Relaxed point defects in PbSn2O6 (Pbcn)

Each is one defect in a periodic cell, named by the atoms that it adds and removes. Nearby atoms may have rearranged, and its site needn't be the most stable one. Unless it was free, the lattice is the bulk crystal's, which may come from another functional.

O in place of one Pb atom (O97Pb15Sn32, charge +2, atomic moments summing to 3.3 μB), loosely relaxed in r2SCAN:
144
Lattice="0 -11.6467 0 0 -5.8233 10.6173 -14.5011 0 0" pbc="T T T"
O -13.238 -10.754 0.005
O -1.332 -9.242 0.28
O -5.903 -6.378 0.302
O -1.344 -3.498 0.282
O -5.837 -0.583 0.332
O -6.088 -9.374 0.424
O -1.164 -6.501 0.395
O -6.072 -3.51 0.422
O -10.886 -9.283 0.479
O -10.747 -6.395 0.457
O -10.951 -3.553 0.479
O -10.826 -0.62 0.498
O -1.012 -0.686 0.582
O -13.814 -10.346 1.184
Sn -4.784 -10.691 1.251
Sn -11.993 -7.683 1.329
Pb -7.256 -7.687 1.326
Sn -2.489 -7.747 1.279
Sn -4.817 -4.863 1.254
Pb -0.014 -4.816 1.333
Sn -2.452 -1.998 1.272
Pb -7.249 -1.852 1.342
Sn -9.715 -10.688 1.396
Sn -9.682 -4.851 1.409
Sn -12.022 -2.021 1.397
O -13.096 -9.48 2.016
O -3.534 -9.356 2.125
O -13.467 -12.44 2.154
O -3.604 -12.24 2.221
O -8.448 -9.354 2.245
O -13.375 -6.541 2.23
O -3.742 -6.447 2.174
O -3.54 -3.565 2.162
O -13.124 -3.556 2.342
O -8.429 -3.52 2.258
O -8.627 -12.197 2.358
O -8.637 -6.402 2.358
O -5.89 -11.115 2.932
O -5.935 -5.279 2.942
O -1.34 -2.456 2.945
O -1.417 -11.154 3.026
O -1.355 -8.221 2.957
O -10.855 -11.039 3.111
O -11.074 -8.13 3.124
O -6.082 -8.126 3.072
O -1.205 -5.255 3.078
O -10.806 -5.219 3.138
O -6.065 -2.293 3.077
O -10.994 -2.289 3.164
Sn -4.789 -12.605 3.92
Sn -2.53 -9.661 3.911
Sn -4.834 -6.768 3.913
Sn -2.477 -3.9 3.928
Pb -0.057 -12.758 3.963
Sn -9.715 -12.618 4.049
Pb -7.247 -9.799 3.973
Pb -0.049 -6.887 4.019
Pb -7.258 -3.97 4.001
Sn -12.014 -9.721 4.097
Sn -9.74 -6.795 4.053
Sn -12.061 -3.905 4.068
O -13.473 -10.964 4.71
O -3.509 -13.916 4.806
O -3.761 -10.988 4.821
O -3.555 -8.07 4.812
O -3.748 -5.195 4.821
O -8.434 -13.942 4.893
O -8.465 -8.131 4.878
O -13.344 -5.235 4.927
O -13.16 -14.02 4.999
O -8.643 -11.078 4.975
O -13.163 -8.214 4.993
O -8.631 -5.285 5.008
O -5.924 -12.189 5.593
O -1.379 -9.278 5.58
O -5.93 -6.367 5.612
O -1.354 -3.485 5.627
O -1.167 -12.284 5.731
O -6.104 -9.35 5.731
O -6.074 -3.53 5.733
O -10.811 -12.249 5.77
O -11 -9.375 5.827
O -10.809 -6.469 5.812
O -1.168 -6.453 5.801
O -10.991 -3.562 5.812
Sn -2.465 -13.605 6.567
Pb -7.246 -13.509 6.634
Sn -4.823 -10.694 6.568
Pb -0.022 -10.573 6.593
Sn -2.49 -7.789 6.57
Pb -7.285 -7.677 6.628
Sn -4.814 -4.878 6.572
Sn -12.041 -13.587 6.67
Sn -9.697 -10.675 6.695
Sn -12.079 -7.759 6.728
Sn -9.714 -4.872 6.708
Pb -14.499 -4.77 6.693
O -8.43 -15.183 7.537
O -3.525 -15.214 7.453
O -3.739 -12.299 7.459
O -13.316 -12.227 7.476
O -3.548 -9.383 7.465
O -8.436 -9.334 7.546
O -3.716 -6.453 7.479
O -8.579 -12.166 7.636
O -13.131 -15.087 7.713
O -13.175 -9.279 7.655
O -13.32 -6.416 7.676
O -8.621 -6.362 7.681
O -1.366 -8.22 8.246
O -1.343 -14.026 8.269
O -5.911 -11.096 8.262
O -1.189 -11.038 8.348
O -5.88 -5.267 8.29
O -6.075 -13.947 8.377
O -10.902 -13.844 8.393
O -10.759 -10.983 8.447
O -6.079 -8.102 8.374
O -10.976 -8.086 8.452
O -10.798 -5.161 8.484
O -1.108 -5.177 8.512
Sn -2.505 -15.506 9.203
Pb -14.488 -12.662 9.232
Sn -4.808 -12.602 9.216
Sn -2.474 -9.718 9.211
Sn -4.788 -6.791 9.223
Pb -7.261 -15.609 9.288
Sn -11.907 -15.362 9.34
Sn -9.647 -12.545 9.342
Pb -7.239 -9.759 9.286
Sn -12.034 -9.689 9.343
Pb -0.081 -6.946 9.347
Sn -9.719 -6.78 9.377
O -3.541 -13.913 10.12
O -3.735 -11.012 10.125
O -3.486 -8.08 10.117
O -3.664 -16.861 10.151
O -13.061 -13.899 10.243
O -8.408 -13.914 10.176
O -13.333 -11.012 10.181
O -8.423 -8.1 10.211
O -8.609 -16.923 10.328
O -8.565 -11.069 10.332
O -13.114 -8.159 10.297

O in place of one Pb atom (O97Pb15Sn32, charge -2), loosely relaxed in r2SCAN:
144
Lattice="0 -11.6467 0 0 -5.8233 10.6173 -14.5011 0 0" pbc="T T T"
O -1.263 -8.988 0.036
O -5.938 -6.354 0.236
O -1.348 -3.371 0.297
O -5.894 -0.543 0.262
O -6.081 -9.352 0.405
O -1.244 -6.3 0.422
O -6.076 -3.534 0.422
O -10.989 -9.413 0.537
O -10.762 -6.504 0.547
O -11.01 -3.58 0.533
O -10.7 -0.693 0.538
O -1.153 -0.608 0.796
Sn -4.791 -10.69 1.217
Sn -2.427 -7.794 1.175
Sn -4.805 -4.913 1.22
Pb -7.25 -7.68 1.324
Pb -14.493 -4.713 1.334
Sn -2.554 -2.024 1.315
Pb -7.255 -1.846 1.321
Sn -9.712 -10.702 1.419
Sn -12.08 -7.833 1.435
Sn -9.72 -4.886 1.411
Sn -12.052 -1.932 1.416
O -1.171 -10.954 1.488
O -3.791 -12.316 2.138
O -3.525 -9.387 2.101
O -3.749 -6.513 2.101
O -8.411 -9.363 2.227
O -13.27 -6.343 2.19
O -3.552 -3.625 2.16
O -8.415 -3.544 2.217
O -13.183 -12.218 2.289
O -8.575 -12.187 2.396
O -8.564 -6.358 2.381
O -13.169 -3.421 2.411
O -13.25 -9.051 2.543
O -1.314 -11.185 2.944
O -5.905 -11.088 2.926
O -5.9 -5.293 2.929
O -1.441 -8.146 2.951
O -1.372 -2.417 2.954
O -6.072 -8.128 3.065
O -1.146 -5.244 3.066
O -6.087 -2.295 3.064
O -10.731 -10.98 3.198
O -10.915 -8.08 3.181
O -10.74 -5.171 3.187
O -10.937 -2.299 3.173
Pb -14.378 -12.733 3.858
Sn -4.818 -12.601 3.9
Sn -2.477 -9.665 3.865
Pb -14.401 -6.994 3.88
Sn -4.782 -6.795 3.886
Sn -2.424 -3.928 3.901
Pb -7.263 -9.806 3.981
Sn -12.076 -9.676 4.03
Pb -7.255 -3.985 3.969
Sn -9.724 -12.603 4.076
Sn -9.688 -6.782 4.074
Sn -12.026 -3.873 4.072
O -3.541 -13.936 4.754
O -3.727 -10.996 4.767
O -3.541 -8.109 4.821
O -13.294 -5.249 4.846
O -3.726 -5.203 4.782
O -8.42 -13.945 4.88
O -13.309 -11.043 4.895
O -8.397 -8.123 4.895
O -8.583 -5.286 5.039
O -13.144 -14.054 5.058
O -8.585 -11.125 5.055
O -13.154 -8.204 5.107
O -1.16 -12.269 5.564
O -5.902 -12.176 5.588
O -1.353 -9.336 5.571
O -1.131 -6.486 5.648
O -5.897 -6.368 5.582
O -1.363 -3.511 5.592
O -6.066 -9.35 5.716
O -6.075 -3.527 5.706
O -10.971 -9.396 5.818
O -10.739 -6.496 5.846
O -10.966 -3.578 5.834
O -10.773 -12.324 5.85
Sn -2.446 -13.577 6.458
Sn -4.762 -10.66 6.535
Sn -4.785 -4.862 6.536
Pb -7.268 -13.488 6.621
Pb -14.478 -10.663 6.627
Sn -2.391 -7.772 6.55
Pb -7.234 -7.681 6.638
Pb -14.478 -4.825 6.583
Sn -9.728 -10.705 6.734
Sn -12.03 -7.803 6.744
Sn -9.71 -4.883 6.733
Sn -12.057 -13.639 6.759
O -3.534 -15.178 7.41
O -3.723 -12.271 7.391
O -3.716 -6.472 7.421
O -8.404 -15.194 7.526
O -8.421 -9.364 7.547
O -3.486 -9.35 7.451
O -13.305 -6.448 7.526
O -13.365 -12.324 7.583
O -13.163 -15.158 7.674
O -8.611 -12.2 7.7
O -13.141 -9.323 7.677
O -8.572 -6.379 7.692
O -1.364 -13.947 8.119
O -5.903 -11.075 8.208
O -5.883 -5.26 8.238
O -1.317 -8.08 8.318
O -6.094 -13.919 8.354
O -1.186 -11.019 8.365
O -6.061 -8.112 8.384
O -1.188 -5.19 8.359
O -10.946 -13.983 8.468
O -10.797 -11.02 8.49
O -10.976 -8.107 8.504
O -10.742 -5.185 8.49
Sn -2.441 -15.437 9.165
Sn -4.801 -12.569 9.154
Sn -2.412 -9.648 9.208
Sn -4.767 -6.758 9.187
Pb -7.256 -15.611 9.28
Pb -7.254 -9.803 9.295
Sn -12.104 -15.575 9.41
Pb -0.072 -12.783 9.361
Sn -9.748 -12.627 9.387
Sn -12.079 -9.704 9.39
Sn -9.702 -6.779 9.377
Pb -14.422 -6.708 9.373
O -3.688 -16.811 10.091
O -3.604 -13.881 10.061
O -3.746 -10.954 10.062
O -3.528 -8.073 10.116
O -8.425 -13.944 10.197
O -13.384 -11.018 10.183
O -8.414 -8.124 10.192
O -13.234 -16.941 10.261
O -8.576 -16.929 10.344
O -13.038 -13.925 10.263
O -8.623 -11.101 10.323
O -13.185 -8.203 10.356

O in place of one Pb atom (O97Pb15Sn32, charge +3, atomic moments summing to 2.4 μB), loosely relaxed in r2SCAN:
144
Lattice="0 -11.6467 0 0 -5.8233 10.6173 -14.5011 0 0" pbc="T T T"
O -1.304 -9.281 0.305
O -5.907 -6.385 0.301
O -1.353 -3.468 0.289
O -5.845 -0.573 0.322
O -6.084 -9.371 0.422
O -1.151 -6.491 0.399
O -6.065 -3.512 0.43
O -10.928 -9.304 0.5
O -10.746 -6.399 0.452
O -10.947 -3.567 0.463
O -10.828 -0.597 0.483
O -1.167 -0.617 0.486
Sn -4.79 -10.691 1.255
O -13.721 -10.577 1.257
Sn -2.472 -7.754 1.273
Sn -11.996 -7.676 1.325
Pb -7.253 -7.693 1.329
Sn -4.827 -4.883 1.259
Pb -0.023 -4.797 1.325
Sn -2.523 -2.032 1.285
Pb -7.245 -1.848 1.341
Sn -9.702 -10.678 1.4
Sn -9.669 -4.86 1.405
Sn -11.95 -2.025 1.37
O -13.174 -9.582 1.981
O -13.607 -12.619 2.051
O -3.511 -9.372 2.117
O -3.627 -12.247 2.22
O -13.374 -6.535 2.232
O -3.736 -6.458 2.173
O -3.555 -3.583 2.184
O -8.453 -9.344 2.255
O -13.147 -3.473 2.34
O -8.435 -3.514 2.255
O -8.635 -12.196 2.354
O -8.639 -6.405 2.356
O -5.896 -11.113 2.935
O -5.941 -5.286 2.945
O -1.358 -2.418 2.941
O -1.361 -11.13 3.043
O -1.346 -8.213 2.964
O -10.878 -11.048 3.096
O -11.093 -8.139 3.119
O -6.073 -8.129 3.07
O -10.819 -5.211 3.123
O -1.192 -5.231 3.078
O -6.066 -2.289 3.077
O -10.984 -2.28 3.159
Sn -4.796 -12.6 3.929
Sn -2.526 -9.654 3.914
Sn -4.832 -6.766 3.913
Sn -2.476 -3.898 3.941
Pb -0.089 -12.758 4.023
Pb -7.24 -9.791 3.975
Pb -0.047 -6.881 4.025
Sn -9.74 -6.789 4.047
Pb -7.257 -3.963 3.996
Sn -9.706 -12.614 4.054
Sn -11.993 -9.729 4.128
Sn -12.053 -3.887 4.063
O -13.477 -10.968 4.707
O -3.509 -13.912 4.814
O -3.755 -10.986 4.821
O -3.554 -8.071 4.808
O -3.742 -5.195 4.826
O -8.431 -13.939 4.897
O -8.469 -8.126 4.875
O -13.345 -5.214 4.907
O -13.157 -14.002 5
O -8.645 -11.068 4.969
O -13.156 -8.22 4.997
O -8.637 -5.272 4.996
O -5.92 -12.184 5.602
O -1.373 -9.264 5.583
O -5.925 -6.363 5.614
O -1.341 -3.458 5.621
O -6.101 -9.346 5.732
O -6.071 -3.527 5.732
O -1.188 -12.265 5.771
O -10.809 -12.235 5.767
O -10.982 -9.372 5.842
O -10.807 -6.456 5.799
O -1.161 -6.441 5.807
O -10.993 -3.544 5.809
Sn -2.478 -13.607 6.586
Pb -7.237 -13.512 6.637
Sn -4.819 -10.686 6.571
Pb -0.03 -10.555 6.608
Sn -2.498 -7.779 6.563
Pb -7.283 -7.675 6.622
Sn -4.81 -4.873 6.575
Sn -12.032 -13.57 6.678
Sn -9.675 -10.676 6.703
Sn -12.054 -7.755 6.721
Sn -9.711 -4.858 6.7
Pb -14.492 -4.749 6.68
O -8.432 -15.174 7.542
O -3.511 -15.224 7.468
O -3.736 -12.291 7.47
O -13.312 -12.212 7.479
O -3.542 -9.376 7.466
O -3.709 -6.446 7.485
O -8.569 -12.168 7.639
O -8.432 -9.325 7.553
O -13.288 -6.393 7.636
O -13.132 -15.072 7.711
O -13.182 -9.253 7.66
O -8.618 -6.353 7.669
O -1.373 -8.221 8.243
O -1.33 -14.035 8.272
O -5.904 -11.094 8.267
O -5.875 -5.259 8.291
O -6.071 -13.947 8.383
O -10.911 -13.837 8.408
O -10.751 -10.986 8.444
O -1.182 -11.026 8.368
O -6.079 -8.099 8.37
O -10.979 -8.079 8.46
O -10.795 -5.154 8.477
O -1.074 -5.193 8.517
Sn -2.479 -15.511 9.217
Pb -14.485 -12.662 9.229
Sn -4.803 -12.605 9.222
Sn -2.484 -9.719 9.215
Sn -4.793 -6.787 9.217
Pb -7.257 -15.607 9.287
Sn -11.911 -15.365 9.336
Sn -9.636 -12.546 9.341
Pb -7.227 -9.754 9.289
Sn -12.033 -9.7 9.327
Pb -0.04 -6.972 9.279
Sn -9.704 -6.772 9.363
O -3.524 -13.915 10.119
O -3.731 -11.016 10.137
O -3.504 -8.086 10.115
O -3.641 -16.875 10.164
O -8.422 -13.928 10.189
O -13.326 -11.01 10.193
O -8.425 -8.096 10.214
O -8.612 -16.915 10.326
O -13.086 -13.928 10.263
O -8.556 -11.071 10.33
O -13.12 -8.155 10.294
O -13.28 -16.621 10.606

O in place of one Pb atom (O97Pb15Sn32, charge +1, atomic moments summing to 2.5 μB), loosely relaxed in r2SCAN:
144
Lattice="0 -11.6467 0 0 -5.8233 10.6173 -14.5011 0 0" pbc="T T T"
O -13.242 -10.777 0.022
O -1.338 -9.253 0.247
O -5.9 -6.373 0.289
O -1.35 -3.49 0.264
O -5.882 -0.567 0.302
O -6.09 -9.362 0.424
O -1.168 -6.493 0.398
O -6.078 -3.518 0.417
O -10.891 -9.294 0.495
O -10.751 -6.401 0.47
O -10.965 -3.549 0.504
O -10.802 -0.622 0.515
O -1.19 -0.617 0.452
Sn -4.799 -10.698 1.243
O -13.79 -10.416 1.23
Sn -4.805 -4.861 1.241
Sn -2.457 -1.959 1.228
Sn -2.484 -7.77 1.262
Sn -11.999 -7.693 1.336
Pb -7.253 -7.675 1.326
Pb -0.015 -4.79 1.328
Pb -7.247 -1.857 1.339
Sn -9.701 -10.692 1.406
Sn -9.693 -4.847 1.418
Sn -12.028 -1.996 1.438
O -13.107 -9.494 2.033
O -3.545 -9.362 2.123
O -3.534 -3.555 2.136
O -3.665 -12.251 2.185
O -8.441 -9.346 2.242
O -13.375 -6.538 2.226
O -3.736 -6.457 2.156
O -13.239 -12.371 2.337
O -8.419 -3.531 2.255
O -8.609 -12.2 2.369
O -8.639 -6.4 2.364
O -13.137 -3.545 2.377
O -5.907 -11.111 2.93
O -1.357 -8.22 2.947
O -5.928 -5.277 2.928
O -1.363 -2.401 2.926
O -1.351 -11.093 3.026
O -11.077 -8.131 3.129
O -6.087 -8.118 3.075
O -10.81 -5.23 3.149
O -1.193 -5.233 3.073
O -6.07 -2.3 3.075
O -10.782 -11.004 3.153
O -10.933 -2.336 3.183
Pb -14.48 -12.76 3.923
Sn -4.795 -12.606 3.903
Sn -2.534 -9.652 3.908
Sn -4.826 -6.762 3.898
Sn -2.472 -3.871 3.9
Pb -7.256 -9.801 3.973
Pb -0.046 -6.883 4.006
Pb -7.258 -3.978 3.998
Sn -9.707 -12.623 4.062
Sn -12.011 -9.728 4.106
Sn -9.746 -6.799 4.06
Sn -12.044 -3.903 4.087
O -3.521 -13.913 4.799
O -13.438 -10.957 4.773
O -3.757 -10.993 4.804
O -3.557 -8.067 4.805
O -3.746 -5.179 4.795
O -8.426 -13.949 4.902
O -8.469 -8.135 4.881
O -13.329 -5.248 4.933
O -13.154 -14.058 5.048
O -8.621 -11.095 5.004
O -13.162 -8.206 4.992
O -8.629 -5.292 5.015
O -5.918 -12.196 5.588
O -1.383 -9.282 5.576
O -5.929 -6.364 5.595
O -1.356 -3.489 5.607
O -1.142 -12.297 5.685
O -6.101 -9.351 5.722
O -6.08 -3.531 5.728
O -10.802 -12.263 5.791
O -10.995 -9.369 5.837
O -10.809 -6.478 5.825
O -1.172 -6.454 5.776
O -10.977 -3.575 5.839
Sn -2.447 -13.599 6.544
Pb -7.249 -13.506 6.637
Sn -4.821 -10.697 6.554
Pb -0.026 -10.588 6.595
Sn -2.483 -7.788 6.564
Pb -7.279 -7.676 6.622
Sn -4.806 -4.872 6.555
Sn -12.036 -13.599 6.696
Sn -9.705 -10.677 6.707
Sn -12.096 -7.761 6.742
Sn -9.708 -4.883 6.723
Pb -14.498 -4.77 6.681
O -3.529 -15.203 7.435
O -3.732 -12.298 7.442
O -3.553 -9.386 7.445
O -8.428 -15.186 7.546
O -13.314 -12.241 7.497
O -8.435 -9.337 7.545
O -3.726 -6.456 7.46
O -13.129 -15.104 7.735
O -8.581 -12.167 7.652
O -13.175 -9.289 7.664
O -13.345 -6.429 7.695
O -8.621 -6.374 7.688
O -5.912 -11.102 8.25
O -1.371 -8.226 8.23
O -1.343 -14.017 8.254
O -1.197 -11.045 8.344
O -5.906 -5.277 8.253
O -10.904 -13.854 8.42
O -6.073 -13.947 8.374
O -6.085 -8.11 8.363
O -1.136 -5.173 8.448
O -10.763 -10.976 8.466
O -10.98 -8.085 8.463
O -10.797 -5.169 8.498
Sn -2.505 -15.517 9.184
Pb -14.495 -12.668 9.241
Sn -4.8 -12.602 9.204
Sn -2.481 -9.709 9.196
Sn -4.803 -6.787 9.208
Pb -7.253 -15.613 9.29
Pb -7.24 -9.769 9.282
Sn -11.917 -15.38 9.36
Sn -9.654 -12.543 9.354
Sn -12.045 -9.671 9.365
Pb -0.126 -6.927 9.387
Sn -9.72 -6.786 9.389
O -3.736 -16.829 10.106
O -3.537 -13.911 10.104
O -3.733 -11.014 10.108
O -3.538 -8.106 10.094
O -8.408 -13.912 10.18
O -13.336 -11.012 10.19
O -8.425 -8.111 10.211
O -8.607 -16.92 10.328
O -13.069 -13.911 10.258
O -8.571 -11.069 10.342
O -13.124 -8.148 10.33

O in place of one Pb atom (O97Pb15Sn32, charge -1, atomic moments summing to 0.9 μB), loosely relaxed in r2SCAN:
144
Lattice="0 -11.6467 0 0 -5.8233 10.6173 -14.5011 0 0" pbc="T T T"
O -1.359 -9.169 0.169
O -5.924 -6.361 0.242
O -1.342 -3.371 0.308
O -5.903 -0.555 0.274
O -6.082 -9.352 0.406
O -1.202 -6.378 0.401
O -6.071 -3.53 0.414
O -11.003 -9.417 0.528
O -10.774 -6.507 0.537
O -11.003 -3.577 0.528
O -10.729 -0.684 0.532
O -1.267 -0.458 0.708
Sn -4.814 -10.698 1.228
Sn -2.452 -7.788 1.184
Sn -4.809 -4.906 1.222
Pb -7.249 -7.681 1.323
Pb -14.496 -4.736 1.339
Sn -2.558 -2.032 1.326
Pb -7.264 -1.856 1.326
Sn -9.715 -10.701 1.416
Sn -12.089 -7.835 1.431
Sn -9.72 -4.891 1.406
Sn -12.053 -1.947 1.422
O -0.868 -10.989 1.53
O -3.781 -12.313 2.149
O -3.537 -9.398 2.112
O -3.751 -6.504 2.111
O -8.415 -9.363 2.231
O -13.276 -6.349 2.2
O -3.558 -3.619 2.17
O -8.425 -3.544 2.223
O -13.272 -12.28 2.273
O -8.584 -12.191 2.389
O -8.562 -6.361 2.375
O -13.165 -3.443 2.409
O -13.25 -9.071 2.524
O -1.327 -11.174 2.837
O -5.908 -11.096 2.938
O -1.44 -8.152 2.946
O -5.908 -5.285 2.928
O -1.373 -2.396 2.949
O -6.068 -8.127 3.066
O -1.167 -5.242 3.062
O -6.084 -2.3 3.065
O -10.758 -11 3.181
O -10.913 -8.082 3.174
O -10.736 -5.18 3.179
O -10.952 -2.293 3.178
Pb -14.367 -12.786 3.92
Sn -4.819 -12.608 3.91
Sn -2.525 -9.607 3.885
Pb -14.409 -6.993 3.892
Sn -4.802 -6.774 3.893
Sn -2.431 -3.916 3.91
Pb -7.262 -9.803 3.985
Sn -12.071 -9.669 4.016
Pb -7.259 -3.978 3.976
Sn -9.719 -12.604 4.072
Sn -9.683 -6.787 4.068
Sn -12.016 -3.89 4.069
O -3.529 -13.926 4.773
O -3.71 -10.992 4.765
O -3.56 -8.076 4.837
O -13.295 -5.253 4.841
O -3.73 -5.192 4.792
O -8.417 -13.94 4.885
O -13.337 -11.034 4.857
O -8.395 -8.125 4.899
O -8.591 -11.119 5.045
O -8.58 -5.289 5.037
O -13.132 -14.081 5.072
O -13.164 -8.214 5.101
O -1.162 -12.262 5.574
O -5.89 -12.173 5.599
O -1.363 -9.31 5.557
O -5.905 -6.36 5.591
O -1.344 -3.48 5.589
O -6.058 -9.346 5.719
O -1.139 -6.467 5.655
O -6.07 -3.517 5.709
O -10.774 -12.32 5.839
O -10.978 -9.406 5.81
O -10.734 -6.496 5.836
O -10.955 -3.583 5.832
Sn -2.434 -13.579 6.492
Sn -4.759 -10.658 6.543
Sn -4.793 -4.856 6.543
Pb -7.259 -13.488 6.626
Pb -14.47 -10.616 6.6
Pb -7.234 -7.681 6.644
Sn -2.4 -7.746 6.561
Pb -14.467 -4.806 6.573
Sn -9.724 -10.706 6.728
Sn -12.019 -7.803 6.725
Sn -9.704 -4.889 6.734
Sn -12.03 -13.644 6.753
O -3.523 -15.182 7.418
O -3.705 -12.262 7.406
O -3.72 -6.458 7.439
O -8.409 -15.189 7.531
O -13.344 -12.297 7.531
O -8.42 -9.367 7.545
O -3.478 -9.342 7.456
O -13.281 -6.43 7.493
O -13.161 -15.141 7.676
O -8.607 -12.201 7.697
O -13.143 -9.303 7.679
O -8.573 -6.379 7.696
O -1.36 -13.958 8.188
O -5.89 -11.075 8.218
O -5.891 -5.26 8.242
O -1.168 -11 8.345
O -1.309 -8.086 8.31
O -1.186 -5.201 8.344
O -6.082 -13.922 8.358
O -6.055 -8.119 8.383
O -10.96 -13.969 8.482
O -10.793 -11.017 8.486
O -10.972 -8.104 8.493
O -10.75 -5.187 8.49
Sn -2.456 -15.478 9.173
Sn -4.791 -12.571 9.163
Sn -2.407 -9.647 9.213
Sn -4.783 -6.761 9.196
Pb -7.26 -15.612 9.282
Pb -0.011 -12.721 9.305
Pb -7.255 -9.804 9.294
Pb -14.388 -6.742 9.305
Sn -12.108 -15.581 9.406
Sn -9.74 -12.625 9.385
Sn -12.063 -9.694 9.383
Sn -9.703 -6.779 9.379
O -3.718 -16.817 10.097
O -3.581 -13.884 10.061
O -3.725 -10.957 10.077
O -3.5 -8.049 10.12
O -13.293 -16.929 10.235
O -8.426 -13.948 10.198
O -13.366 -11.012 10.185
O -8.418 -8.128 10.193
O -8.583 -16.931 10.346
O -13.095 -13.96 10.277
O -8.617 -11.106 10.325
O -13.18 -8.201 10.353

O in place of one Sn atom (O97Pb16Sn31, charge +2, atomic moments summing to 1.6 μB), loosely relaxed in r2SCAN:
144
Lattice="0 -11.6467 0 0 -5.8233 10.6173 -14.5011 0 0" pbc="T T T"
O -1.339 -9.294 0.277
O -5.899 -6.384 0.275
O -1.37 -3.463 0.267
O -5.892 -0.55 0.283
O -6.076 -9.349 0.433
O -1.158 -6.46 0.43
O -6.063 -3.53 0.429
O -1.175 -0.657 0.428
O -10.764 -6.439 0.502
O -10.982 -3.559 0.507
O -10.772 -0.64 0.525
O -11.007 -9.408 0.572
Sn -4.794 -10.696 1.24
Sn -2.464 -7.787 1.241
Sn -4.805 -4.893 1.25
Sn -2.513 -1.979 1.215
Pb -0.041 -10.638 1.309
Pb -7.251 -7.666 1.332
Pb -14.492 -4.746 1.28
Pb -7.242 -1.853 1.331
Sn -9.669 -10.687 1.401
Sn -9.685 -4.855 1.404
Sn -12.041 -1.967 1.38
Sn -11.952 -7.754 1.501
O -3.713 -12.286 2.145
O -3.506 -9.401 2.136
O -3.733 -6.489 2.149
O -3.554 -3.562 2.137
O -13.323 -6.409 2.224
O -8.433 -3.501 2.248
O -13.285 -12.234 2.272
O -8.427 -9.347 2.261
O -8.585 -12.197 2.38
O -8.544 -6.325 2.385
O -13.189 -3.416 2.38
O -13.29 -9.202 2.561
O -5.893 -11.1 2.938
O -1.36 -8.195 2.939
O -5.893 -5.289 2.949
O -1.385 -2.411 2.881
O -1.207 -5.179 3.023
O -10.815 -11.034 3.14
O -1.105 -11.037 3.125
O -6.096 -8.114 3.095
O -10.909 -8.024 3.145
O -6.072 -2.3 3.079
O -10.754 -5.121 3.158
O -10.995 -2.235 3.155
Pb -0.052 -12.847 3.904
Sn -4.797 -12.603 3.895
Sn -2.459 -9.703 3.894
Sn -4.791 -6.795 3.909
Pb -0.06 -6.799 3.92
Sn -2.497 -3.877 3.893
Pb -7.246 -9.798 3.98
O -12.691 -9.551 4.043
Sn -9.707 -6.766 4.046
Pb -7.252 -3.99 3.972
Sn -9.69 -12.639 4.075
Sn -12.033 -3.848 4.057
O -13.173 -10.567 4.575
O -3.491 -13.892 4.787
O -3.708 -11.017 4.801
O -3.503 -8.107 4.801
O -3.718 -5.2 4.806
O -8.429 -13.969 4.912
O -13.341 -5.168 4.884
O -13.121 -13.934 5.018
O -8.638 -11.093 4.981
O -8.532 -8.181 4.968
O -13.227 -8.143 5.016
O -8.591 -5.293 5.037
O -1.312 -3.422 5.548
O -5.906 -12.194 5.588
O -1.311 -9.302 5.583
O -5.896 -6.391 5.601
O -1.073 -12.239 5.696
O -6.083 -9.354 5.721
O -1.164 -6.438 5.724
O -6.057 -3.542 5.71
O -10.799 -12.261 5.825
O -10.792 -6.426 5.804
O -10.989 -3.538 5.831
O -10.817 -9.291 5.87
Sn -2.432 -13.597 6.545
Sn -4.796 -10.696 6.546
Pb -7.215 -13.54 6.635
Sn -2.45 -7.778 6.551
Pb -7.26 -7.682 6.648
Sn -4.789 -4.879 6.555
Pb -14.497 -4.747 6.644
Sn -9.638 -10.743 6.74
Sn -11.997 -7.744 6.706
Sn -9.707 -4.861 6.726
Sn -12.024 -13.598 6.752
Pb -0.109 -10.569 6.773
O -3.492 -15.215 7.425
O -3.705 -12.296 7.435
O -3.502 -9.394 7.43
O -13.352 -12.241 7.517
O -13.011 -9.383 7.533
O -13.344 -6.479 7.518
O -3.707 -6.469 7.456
O -8.421 -15.181 7.56
O -8.393 -9.383 7.57
O -13.159 -15.084 7.722
O -8.576 -12.245 7.681
O -8.618 -6.383 7.679
O -1.317 -14.033 8.229
O -5.885 -11.111 8.24
O -1.291 -8.269 8.206
O -5.904 -5.278 8.238
O -6.047 -13.963 8.381
O -1.231 -11.099 8.449
O -6.06 -8.123 8.372
O -1.169 -5.227 8.378
O -11.001 -13.899 8.522
O -10.749 -11.023 8.465
O -10.997 -8.073 8.491
O -10.782 -5.175 8.487
Sn -2.463 -15.522 9.194
Sn -4.78 -12.607 9.199
Sn -2.493 -9.706 9.21
Sn -4.804 -6.769 9.198
Pb -7.238 -15.616 9.301
Pb -14.472 -12.774 9.333
Pb -7.22 -9.795 9.305
Pb -0.014 -6.905 9.28
Sn -12.033 -15.517 9.419
Sn -9.686 -12.607 9.391
Sn -12.003 -9.708 9.355
Sn -9.7 -6.781 9.382
O -3.722 -16.83 10.1
O -3.504 -13.92 10.092
O -13.337 -11.025 10.138
O -3.734 -11.019 10.115
O -3.525 -8.09 10.066
O -13.33 -16.88 10.22
O -8.439 -13.968 10.224
O -8.421 -8.123 10.205
O -8.588 -16.927 10.331
O -8.578 -11.101 10.332
O -13.163 -8.217 10.303
O -13.149 -14.055 10.463
